Relaxed structures from a DFT study of AlMe3 adsorbed on bare anatase TiO2(101)

They can include metastable forms and reference structures, such as a clean host or a free molecule. Learned potentials proposed many of the starting structures, and made any amorphous part.

A slab (AlC3H9O96Ti48), relaxed in r2SCAN+rVV10 with the first 36 atoms held:
157
Lattice="11.3252 0 0 0 10.2475 0 0 0 34" pbc="T T F"
O 3.773 1.525 5
O 7.548 1.525 5
O 11.323 1.525 5
O 1.885 6.649 5
O 5.661 6.649 5
O 9.436 6.649 5
O 1.886 3.627 5.66
O 5.661 3.627 5.66
O 9.436 3.627 5.66
O 3.773 8.751 5.66
O 7.548 8.751 5.66
O 11.323 8.751 5.66
Ti 3.774 3.12 5.878
Ti 7.549 3.12 5.878
Ti 11.324 3.12 5.878
Ti 1.886 8.243 5.878
Ti 5.661 8.243 5.878
Ti 9.436 8.243 5.878
Ti 3.773 0.345 6.408
Ti 7.548 0.345 6.408
Ti 11.323 0.345 6.408
O 3.773 5.083 6.402
O 7.548 5.083 6.402
O 11.323 5.083 6.402
Ti 1.885 5.469 6.408
Ti 5.66 5.469 6.408
Ti 9.435 5.469 6.408
O 1.886 10.207 6.402
O 5.661 10.207 6.402
O 9.436 10.207 6.402
O 3.773 2.171 7.378
O 7.549 2.171 7.378
O 11.324 2.171 7.378
O 1.886 7.295 7.378
O 5.661 7.295 7.378
O 9.436 7.295 7.378
O 9.436 5.042 8.448
O 1.885 5.043 8.451
O 5.661 5.043 8.451
O 0 10.163 8.451
O 3.773 10.158 8.462
O 7.546 10.163 8.451
Ti -0.001 1.671 9.32
Ti 3.773 1.654 9.315
Ti 7.548 1.67 9.32
Ti 1.886 6.795 9.32
Ti 5.66 6.795 9.32
Ti 9.436 6.796 9.319
O 1.888 2.067 9.372
O 5.659 2.067 9.372
O 9.436 2.069 9.369
O 3.773 7.195 9.373
O 7.547 7.195 9.37
O 11.324 7.195 9.37
O 0 3.565 9.938
O 3.773 3.565 9.935
O 7.547 3.565 9.938
O 9.435 8.689 9.948
Ti 1.891 3.948 9.988
Ti 5.656 3.948 9.988
Ti 9.436 3.95 9.986
O 1.886 8.687 9.953
O 5.66 8.687 9.953
Ti 3.773 9.064 10.025
Ti 7.547 9.076 9.993
Ti 11.324 9.076 9.993
O 7.55 0.611 10.843
O 11.323 0.611 10.843
O 1.893 5.736 10.845
O 5.652 5.737 10.845
O 9.435 5.734 10.84
O 3.774 0.605 10.851
O 1.889 3.534 11.953
O 5.658 3.534 11.952
O 9.436 3.533 11.953
O 3.772 8.643 12
O 0.004 8.656 11.962
O 7.54 8.655 11.962
Ti 3.774 0.172 12.801
Ti 7.549 0.195 12.811
Ti 11.324 0.195 12.812
Ti 1.884 5.323 12.804
Ti 5.66 5.324 12.804
Ti 9.435 5.32 12.804
O 1.888 0.576 12.859
O 5.659 0.576 12.86
O 9.436 0.578 12.859
O 3.772 5.708 12.886
O 7.546 5.71 12.853
O 11.324 5.71 12.853
O 3.774 2.074 13.43
O 7.549 2.074 13.426
O 11.324 2.074 13.427
O 9.435 7.2 13.429
Ti 1.893 2.469 13.472
Ti 5.654 2.469 13.472
Ti 9.436 2.475 13.478
O 1.885 7.191 13.469
O 5.659 7.191 13.47
Ti 7.548 7.6 13.488
Ti 11.322 7.6 13.487
Ti 3.772 7.571 13.586
O 1.879 4.227 14.338
O 5.665 4.228 14.337
O 9.435 4.232 14.339
O 0.001 9.36 14.352
O 3.774 9.374 14.374
O 7.549 9.359 14.35
O 1.881 1.988 15.422
O 5.669 1.99 15.422
O 9.435 1.986 15.429
O 7.565 7.115 15.43
O 11.299 7.117 15.429
O 3.768 7.143 15.534
Ti 3.776 8.959 16.345
Ti 1.867 3.834 16.357
Ti 5.678 3.834 16.356
Ti 9.434 3.813 16.384
O 7.552 4.212 16.361
O 11.315 4.208 16.363
O 3.773 4.26 16.356
Ti 0 8.954 16.391
Ti 7.548 8.955 16.389
O 1.886 9.346 16.396
O 9.437 9.346 16.385
O 5.664 9.352 16.386
Ti 9.436 1.045 16.935
Ti 1.889 1.059 16.934
Ti 5.66 1.059 16.933
Ti 7.561 6.175 16.933
Ti 11.306 6.172 16.928
O 3.775 0.561 17.145
O 1.858 5.669 17.13
Ti 3.772 6.077 17.113
O 0 0.548 17.157
O 7.548 0.548 17.159
O 5.684 5.667 17.151
O 9.434 5.652 17.165
O 1.897 2.675 17.783
O 5.645 2.677 17.784
O 9.434 2.653 17.8
O 7.561 7.777 17.796
O 11.312 7.773 17.797
O 3.794 7.885 17.873
H 3.945 4.509 18.812
C 3.67 5.407 19.38
Al 3.812 7.497 19.651
H 2.664 5.214 19.759
H 1.256 7.818 19.935
H 6.387 7.477 20.028
H 4.376 5.342 20.221
H 5.725 9.073 20.316
C 5.526 8.003 20.445
C 2.153 8.091 20.496
H 2.142 9.181 20.61
H 2.05 7.68 21.505
H 5.52 7.823 21.526

A slab (AlC3H9O96Ti48), relaxed in r2SCAN+rVV10 with the first 36 atoms held:
157
Lattice="11.3252 0 0 0 10.2475 0 0 0 34" pbc="T T F"
O 3.773 1.525 5
O 7.548 1.525 5
O 11.323 1.525 5
O 1.885 6.649 5
O 5.661 6.649 5
O 9.436 6.649 5
O 1.886 3.627 5.66
O 5.661 3.627 5.66
O 9.436 3.627 5.66
O 3.773 8.751 5.66
O 7.548 8.751 5.66
O 11.323 8.751 5.66
Ti 3.774 3.12 5.878
Ti 7.549 3.12 5.878
Ti 11.324 3.12 5.878
Ti 1.886 8.243 5.878
Ti 5.661 8.243 5.878
Ti 9.436 8.243 5.878
Ti 3.773 0.345 6.408
Ti 7.548 0.345 6.408
Ti 11.323 0.345 6.408
O 3.773 5.083 6.402
O 7.548 5.083 6.402
O 11.323 5.083 6.402
Ti 1.885 5.469 6.408
Ti 5.66 5.469 6.408
Ti 9.435 5.469 6.408
O 1.886 10.207 6.402
O 5.661 10.207 6.402
O 9.436 10.207 6.402
O 3.773 2.171 7.378
O 7.549 2.171 7.378
O 11.324 2.171 7.378
O 1.886 7.295 7.378
O 5.661 7.295 7.378
O 9.436 7.295 7.378
O 3.773 10.167 8.448
O 7.548 10.167 8.448
O 1.885 5.035 8.458
O 5.661 5.038 8.453
O 9.436 5.035 8.458
O 11.323 10.168 8.45
Ti 3.773 1.673 9.318
Ti 7.549 1.673 9.318
Ti 11.323 1.677 9.313
Ti 1.888 6.783 9.321
Ti 5.661 6.791 9.321
Ti 9.434 6.783 9.321
O 1.884 2.073 9.371
O 5.661 2.074 9.37
O 9.437 2.073 9.371
O 3.772 7.19 9.37
O 7.549 7.19 9.371
O 11.323 7.189 9.371
O 1.885 8.688 9.932
O 5.661 8.689 9.934
O 9.436 8.688 9.932
O 3.772 3.565 9.955
O 7.549 3.565 9.956
O 11.323 3.564 9.957
Ti 1.886 3.949 10.012
Ti 9.435 3.949 10.012
Ti 5.661 3.952 9.999
Ti 3.772 9.072 9.985
Ti 7.55 9.072 9.985
Ti 11.323 9.065 9.981
O 3.769 0.613 10.839
O 7.552 0.613 10.839
O 11.323 0.614 10.843
O 1.886 5.73 10.849
O 5.66 5.735 10.844
O 9.435 5.73 10.849
O 3.769 8.659 11.946
O 7.552 8.659 11.946
O 11.323 8.657 11.945
O 1.881 3.523 11.988
O 5.66 3.533 11.97
O 9.441 3.523 11.988
Ti 3.772 0.204 12.798
Ti 7.549 0.204 12.798
Ti 11.323 0.22 12.774
O 5.66 0.594 12.85
Ti 1.89 5.301 12.823
Ti 5.66 5.315 12.818
Ti 9.431 5.3 12.823
O 1.883 0.591 12.866
O 9.438 0.591 12.866
O 3.772 5.698 12.861
O 7.549 5.698 12.86
O 11.323 5.697 12.86
O 1.885 7.197 13.423
O 5.66 7.2 13.418
O 9.436 7.197 13.424
O 3.772 2.074 13.453
O 7.548 2.074 13.453
O 11.323 2.064 13.489
Ti 1.889 2.472 13.544
Ti 5.66 2.477 13.501
Ti 9.432 2.472 13.545
Ti 3.771 7.598 13.47
Ti 7.549 7.598 13.469
Ti 11.323 7.579 13.454
O 11.323 9.349 14.321
O 3.779 9.356 14.326
O 7.542 9.357 14.325
O 1.88 4.24 14.373
O 5.66 4.243 14.359
O 9.44 4.24 14.373
O 5.66 2.006 15.441
O 3.77 7.116 15.415
O 7.549 7.116 15.414
O 11.324 7.118 15.426
O 1.921 2.002 15.494
O 9.4 2.002 15.495
Ti 11.323 9.043 16.26
O 1.892 9.366 16.332
O 5.66 9.353 16.34
O 9.428 9.367 16.33
Ti 1.888 3.828 16.427
Ti 5.66 3.837 16.407
Ti 9.433 3.827 16.426
O 3.768 4.225 16.413
O 7.552 4.225 16.413
O 11.323 4.26 16.415
Ti 3.778 8.962 16.355
Ti 7.543 8.962 16.353
Ti 5.66 1.056 16.943
Ti 3.77 6.19 16.929
Ti 7.55 6.19 16.929
Ti 11.322 6.194 16.929
Ti 1.908 1.047 17.03
Ti 9.412 1.047 17.032
O 11.323 0.571 17.05
O 5.66 5.684 17.146
O 3.79 0.543 17.154
O 7.53 0.543 17.153
O 1.881 5.702 17.163
O 9.439 5.702 17.162
O 1.873 2.682 17.847
O 5.661 2.662 17.81
O 9.447 2.683 17.847
O 3.781 7.8 17.779
O 7.542 7.8 17.778
O 11.321 7.868 17.798
H 2.451 9.444 18.981
H 8.859 9.462 18.975
H 1.364 0.618 19.284
H 9.957 0.628 19.282
Al 11.315 8.664 19.535
C 1.615 9.828 19.571
C 9.698 9.84 19.566
H 0.859 6.396 20.41
H 10.418 6.408 20.411
C 11.306 7.019 20.617
H 2.02 9.949 20.582
H 9.29 9.963 20.576
H 11.308 7.204 21.695

A slab (AlC3H9O96Ti48), relaxed in r2SCAN+rVV10 with the first 36 atoms held:
157
Lattice="11.3252 0 0 0 10.2475 0 0 0 34" pbc="T T F"
O 3.773 1.525 5
O 7.548 1.525 5
O 11.323 1.525 5
O 1.885 6.649 5
O 5.661 6.649 5
O 9.436 6.649 5
O 1.886 3.627 5.66
O 5.661 3.627 5.66
O 9.436 3.627 5.66
O 3.773 8.751 5.66
O 7.548 8.751 5.66
O 11.323 8.751 5.66
Ti 3.774 3.12 5.878
Ti 7.549 3.12 5.878
Ti 11.324 3.12 5.878
Ti 1.886 8.243 5.878
Ti 5.661 8.243 5.878
Ti 9.436 8.243 5.878
Ti 3.773 0.345 6.408
Ti 7.548 0.345 6.408
Ti 11.323 0.345 6.408
O 3.773 5.083 6.402
O 7.548 5.083 6.402
O 11.323 5.083 6.402
Ti 1.885 5.469 6.408
Ti 5.66 5.469 6.408
Ti 9.435 5.469 6.408
O 1.886 10.207 6.402
O 5.661 10.207 6.402
O 9.436 10.207 6.402
O 3.773 2.171 7.378
O 7.549 2.171 7.378
O 11.324 2.171 7.378
O 1.886 7.295 7.378
O 5.661 7.295 7.378
O 9.436 7.295 7.378
O 1.886 5.044 8.448
O 5.661 5.044 8.448
O 9.436 5.045 8.45
O 3.773 10.161 8.454
O 7.549 10.159 8.459
O 11.323 10.159 8.458
Ti 0 1.66 9.321
Ti 3.773 1.667 9.321
Ti 7.547 1.659 9.321
Ti 1.886 6.798 9.319
Ti 5.661 6.798 9.319
Ti 9.436 6.801 9.314
O 1.885 2.066 9.371
O 5.662 2.066 9.37
O 9.436 2.065 9.371
O 3.773 7.198 9.37
O 7.55 7.197 9.371
O 11.322 7.197 9.371
O 3.773 3.566 9.934
O 7.549 3.565 9.931
O 11.323 3.565 9.931
Ti 1.884 3.949 9.985
Ti 5.663 3.949 9.985
Ti 9.436 3.941 9.981
O 1.885 8.689 9.956
O 5.662 8.689 9.956
O 9.436 8.687 9.957
Ti 3.773 9.077 9.999
Ti 7.548 9.073 10.013
Ti 11.324 9.074 10.012
O 3.774 0.611 10.844
O 7.549 0.607 10.85
O 11.323 0.607 10.85
O 1.882 5.737 10.839
O 5.665 5.737 10.839
O 9.436 5.738 10.843
O 1.882 3.536 11.946
O 5.665 3.536 11.946
O 9.436 3.534 11.945
O 7.553 8.646 11.989
O 11.319 8.647 11.989
O 3.774 8.657 11.97
Ti 0.003 0.177 12.823
Ti 3.773 0.192 12.819
Ti 7.544 0.177 12.823
Ti 1.885 5.328 12.799
Ti 5.662 5.328 12.799
Ti 9.436 5.344 12.775
O 3.773 5.718 12.85
O 1.885 0.575 12.861
O 5.662 0.575 12.861
O 9.436 0.574 12.86
O 7.551 5.715 12.867
O 11.321 5.715 12.866
O 3.773 2.077 13.418
O 7.549 2.074 13.424
O 11.323 2.073 13.424
Ti 1.884 2.475 13.469
Ti 5.663 2.475 13.469
Ti 9.436 2.456 13.454
O 1.885 7.198 13.454
O 5.662 7.198 13.454
O 9.436 7.188 13.488
Ti 0.002 7.596 13.546
Ti 3.773 7.601 13.502
Ti 7.545 7.596 13.547
O 1.892 4.233 14.326
O 5.655 4.233 14.326
O 9.437 4.226 14.321
O 3.774 9.367 14.36
O 7.553 9.364 14.373
O 11.319 9.364 14.373
O 1.884 1.992 15.415
O 5.662 1.993 15.415
O 9.436 1.996 15.427
O 3.773 7.13 15.442
O 0.033 7.127 15.496
O 7.514 7.127 15.496
Ti 9.436 3.92 16.26
O 0.006 4.244 16.332
O 3.774 4.23 16.34
O 7.542 4.244 16.331
Ti 1.891 3.839 16.355
Ti 5.656 3.839 16.354
Ti 0.001 8.952 16.428
Ti 3.774 8.961 16.409
Ti 7.546 8.952 16.428
O 1.881 9.35 16.414
O 5.666 9.35 16.414
O 9.436 9.384 16.416
Ti 1.884 1.067 16.93
Ti 5.663 1.067 16.93
Ti 9.436 1.071 16.93
Ti 3.774 6.18 16.943
Ti 0.022 6.171 17.032
Ti 7.525 6.172 17.034
O 3.774 0.561 17.148
O 9.436 5.695 17.05
O 7.552 0.579 17.162
O 11.32 0.579 17.163
O 1.904 5.668 17.154
O 5.643 5.668 17.154
O 1.894 2.677 17.779
O 5.654 2.678 17.779
O 9.436 2.745 17.799
O 3.774 7.785 17.812
O 7.561 7.808 17.848
O 11.312 7.807 17.848
H 0.569 4.327 18.981
H 6.983 4.338 18.973
H 10.798 5.743 19.281
H 8.083 5.75 19.28
Al 9.436 3.54 19.537
C 7.819 4.717 19.567
C 11.057 4.709 19.57
H 8.539 1.284 20.418
H 10.304 1.272 20.416
C 9.426 1.896 20.622
H 0.138 4.835 20.58
H 7.408 4.842 20.575
H 9.429 2.084 21.699

A slab (AlC3H9O96Ti48), relaxed in r2SCAN+rVV10 with the first 36 atoms held:
157
Lattice="11.3252 0 0 0 10.2475 0 0 0 34" pbc="T T F"
O 3.773 1.525 5
O 7.548 1.525 5
O 11.323 1.525 5
O 1.885 6.649 5
O 5.661 6.649 5
O 9.436 6.649 5
O 1.886 3.627 5.66
O 5.661 3.627 5.66
O 9.436 3.627 5.66
O 3.773 8.751 5.66
O 7.548 8.751 5.66
O 11.323 8.751 5.66
Ti 3.774 3.12 5.878
Ti 7.549 3.12 5.878
Ti 11.324 3.12 5.878
Ti 1.886 8.243 5.878
Ti 5.661 8.243 5.878
Ti 9.436 8.243 5.878
Ti 3.773 0.345 6.408
Ti 7.548 0.345 6.408
Ti 11.323 0.345 6.408
O 3.773 5.083 6.402
O 7.548 5.083 6.402
O 11.323 5.083 6.402
Ti 1.885 5.469 6.408
Ti 5.66 5.469 6.408
Ti 9.435 5.469 6.408
O 1.886 10.207 6.402
O 5.661 10.207 6.402
O 9.436 10.207 6.402
O 3.773 2.171 7.378
O 7.549 2.171 7.378
O 11.324 2.171 7.378
O 1.886 7.295 7.378
O 5.661 7.295 7.378
O 9.436 7.295 7.378
O 1.886 5.045 8.45
O 5.661 5.044 8.448
O 9.436 5.044 8.448
O -0.001 10.159 8.459
O 3.773 10.159 8.459
O 7.548 10.161 8.454
Ti 3.775 1.66 9.321
Ti 7.548 1.668 9.321
Ti 11.322 1.66 9.321
Ti 1.886 6.801 9.314
Ti 5.661 6.798 9.319
Ti 9.436 6.798 9.319
O 1.886 2.066 9.371
O 5.66 2.067 9.37
O 9.437 2.067 9.371
O 0 7.197 9.371
O 3.772 7.197 9.371
O 7.548 7.198 9.37
O -0.001 3.565 9.932
O 3.773 3.565 9.932
O 7.548 3.566 9.934
Ti 1.886 3.942 9.982
Ti 5.659 3.949 9.985
Ti 9.438 3.949 9.985
O 1.886 8.688 9.957
O 5.66 8.689 9.956
O 9.437 8.689 9.956
Ti 3.774 9.074 10.013
Ti 7.548 9.077 10
Ti 11.323 9.074 10.013
O 3.773 0.607 10.85
O 7.548 0.612 10.845
O 11.324 0.607 10.85
O 1.886 5.739 10.843
O 5.657 5.737 10.839
O 9.44 5.737 10.839
O 1.886 3.534 11.946
O 5.657 3.537 11.946
O 9.44 3.537 11.946
O 0.003 8.647 11.989
O 3.769 8.647 11.989
O 7.548 8.658 11.97
Ti 3.778 0.178 12.823
Ti 7.548 0.193 12.819
Ti 11.319 0.178 12.823
Ti 1.886 5.344 12.775
Ti 5.66 5.329 12.799
Ti 9.436 5.329 12.798
O 1.886 0.575 12.861
O 5.66 0.575 12.861
O 9.437 0.575 12.861
O 0.001 5.715 12.867
O 3.771 5.716 12.867
O 7.548 5.719 12.85
O -0.001 2.074 13.425
O 3.773 2.074 13.425
O 7.548 2.077 13.419
Ti 1.886 2.457 13.454
Ti 5.659 2.475 13.47
Ti 9.438 2.475 13.469
O 1.886 7.189 13.489
O 5.66 7.198 13.455
O 9.437 7.198 13.455
Ti 3.777 7.597 13.547
Ti 7.548 7.602 13.502
Ti 11.32 7.597 13.547
O 1.886 4.227 14.321
O 5.667 4.234 14.326
O 9.43 4.234 14.326
O 0.003 9.365 14.374
O 3.769 9.365 14.374
O 7.548 9.368 14.36
O 1.886 1.997 15.427
O 5.659 1.993 15.415
O 9.437 1.993 15.415
O 7.548 7.131 15.442
O 3.808 7.128 15.496
O 11.289 7.128 15.497
Ti 1.885 3.921 16.26
O 3.78 4.245 16.332
O 7.548 4.231 16.34
O 11.317 4.245 16.331
Ti 5.665 3.84 16.355
Ti 9.431 3.84 16.354
Ti 3.776 8.953 16.428
Ti 7.548 8.962 16.409
Ti 11.321 8.954 16.428
O 1.886 9.386 16.416
O 5.656 9.351 16.415
O 9.441 9.351 16.415
Ti 1.886 1.073 16.93
Ti 5.659 1.068 16.93
Ti 9.438 1.068 16.93
Ti 7.548 6.181 16.943
Ti 3.797 6.172 17.033
Ti 11.299 6.173 17.035
O 7.548 0.562 17.149
O 1.886 5.696 17.051
O 0.002 0.58 17.163
O 3.77 0.58 17.163
O 5.679 5.669 17.155
O 9.418 5.669 17.154
O 1.885 2.747 17.8
O 5.668 2.679 17.779
O 9.429 2.679 17.779
O 0.01 7.809 17.849
O 3.761 7.809 17.849
O 7.548 7.787 17.812
H 4.343 4.332 18.978
H 10.759 4.347 18.967
H 0.533 5.758 19.284
H 3.252 5.751 19.282
Al 1.885 3.547 19.536
C 0.268 4.724 19.565
C 3.507 4.715 19.568
H 0.998 1.289 20.425
H 2.764 1.288 20.433
C 1.88 1.909 20.628
H 3.914 4.837 20.578
H 11.179 4.842 20.573
H 1.875 2.105 21.704

A slab (AlC3H9O96Ti48), relaxed in r2SCAN+rVV10 with the first 36 atoms held:
157
Lattice="11.3252 0 0 0 10.2475 0 0 0 34" pbc="T T F"
O 3.773 1.525 5
O 7.548 1.525 5
O 11.323 1.525 5
O 1.885 6.649 5
O 5.661 6.649 5
O 9.436 6.649 5
O 1.886 3.627 5.66
O 5.661 3.627 5.66
O 9.436 3.627 5.66
O 3.773 8.751 5.66
O 7.548 8.751 5.66
O 11.323 8.751 5.66
Ti 3.774 3.12 5.878
Ti 7.549 3.12 5.878
Ti 11.324 3.12 5.878
Ti 1.886 8.243 5.878
Ti 5.661 8.243 5.878
Ti 9.436 8.243 5.878
Ti 3.773 0.345 6.408
Ti 7.548 0.345 6.408
Ti 11.323 0.345 6.408
O 3.773 5.083 6.402
O 7.548 5.083 6.402
O 11.323 5.083 6.402
Ti 1.885 5.469 6.408
Ti 5.66 5.469 6.408
Ti 9.435 5.469 6.408
O 1.886 10.207 6.402
O 5.661 10.207 6.402
O 9.436 10.207 6.402
O 3.773 2.171 7.378
O 7.549 2.171 7.378
O 11.324 2.171 7.378
O 1.886 7.295 7.378
O 5.661 7.295 7.378
O 9.436 7.295 7.378
O 11.323 10.159 8.449
O 1.886 5.038 8.454
O 5.661 5.038 8.452
O 9.434 5.039 8.453
O 3.775 10.161 8.453
O 7.549 10.161 8.457
Ti 3.775 1.668 9.308
Ti 7.546 1.661 9.317
Ti 11.321 1.675 9.297
Ti 1.89 6.781 9.315
Ti 5.666 6.782 9.318
Ti 9.431 6.783 9.317
O 1.885 2.055 9.389
O 5.66 2.057 9.387
O 9.435 2.056 9.389
O -0.001 7.181 9.381
O 3.774 7.181 9.386
O 7.549 7.182 9.387
O 3.772 3.564 9.933
O 7.548 3.564 9.936
O 11.323 3.563 9.929
O 1.887 8.687 9.933
O 5.662 8.686 9.942
O 9.437 8.686 9.939
Ti 1.886 3.938 9.996
Ti 5.662 3.942 9.994
Ti 9.432 3.942 9.993
Ti 0 9.049 9.974
Ti 3.776 9.058 9.985
Ti 7.549 9.067 9.998
O 11.32 0.6 10.844
O 3.776 0.602 10.854
O 7.542 0.601 10.859
O 1.884 5.726 10.858
O 5.664 5.724 10.853
O 9.44 5.727 10.856
O 1.881 3.51 11.964
O 5.656 3.515 11.964
O 9.44 3.517 11.962
O 0.008 8.63 11.972
O 3.764 8.635 11.967
O 7.558 8.638 11.976
Ti 11.317 0.222 12.721
Ti 3.772 0.195 12.759
Ti 7.543 0.176 12.795
Ti 1.897 5.283 12.793
Ti 5.676 5.287 12.798
Ti 9.418 5.289 12.798
O 1.881 0.541 12.889
O 5.657 0.532 12.907
O 9.432 0.545 12.888
O 0.001 5.677 12.899
O 3.777 5.674 12.883
O 7.552 5.671 12.888
O 3.772 2.054 13.428
O 7.543 2.058 13.415
O 11.318 2.058 13.43
O 5.668 7.184 13.414
O 9.44 7.177 13.448
Ti 1.886 2.438 13.493
Ti 5.661 2.447 13.488
Ti 9.423 2.447 13.483
O 1.888 7.171 13.469
Ti -0.001 7.535 13.454
Ti 3.785 7.55 13.462
Ti 7.55 7.581 13.499
O 1.899 4.189 14.363
O 5.671 4.195 14.373
O 9.415 4.196 14.371
O 3.758 9.324 14.383
O 7.554 9.318 14.4
O 11.299 9.362 14.37
O 1.889 1.927 15.45
O 5.676 1.936 15.436
O 9.397 1.938 15.435
O 3.853 7.064 15.435
O 7.542 7.051 15.45
O 11.308 7.114 15.498
Ti 11.316 9.028 16.164
Ti 1.915 3.739 16.341
Ti 3.761 8.957 16.25
Ti 5.675 3.741 16.372
Ti 9.392 3.738 16.36
O 3.778 4.16 16.416
O 11.315 4.166 16.353
Ti 7.536 8.886 16.372
O 7.549 4.146 16.464
O 1.859 9.239 16.458
O 5.635 9.2 16.518
O 9.454 9.199 16.544
Ti 5.661 0.98 16.937
Ti 9.41 0.987 16.941
Ti 11.323 5.982 16.858
Ti 3.803 6.08 16.896
Ti 1.883 1.002 16.988
Ti 7.54 6.128 16.961
O 3.768 0.491 17.074
O 7.54 0.472 17.122
O 11.307 0.512 17.077
O 1.872 5.606 17.092
O 5.646 5.624 17.161
O 9.47 5.636 17.182
O 1.878 2.617 17.809
O 5.648 2.568 17.808
O 9.444 2.579 17.805
O 7.544 7.685 17.844
O 3.483 7.666 17.853
O 0.273 7.637 18.097
H 9.599 7.803 18.698
Al 2.045 7.902 18.947
C 10.593 7.866 19.134
H 1.189 0.164 19.213
H 2.941 0.039 19.476
H 10.75 8.861 19.554
C 1.987 9.765 19.607
H 1.693 5.495 19.91
H 10.715 7.12 19.92
C 2.084 6.452 20.271
H 3.114 6.259 20.591
H 1.804 9.769 20.687
H 1.53 6.7 21.181
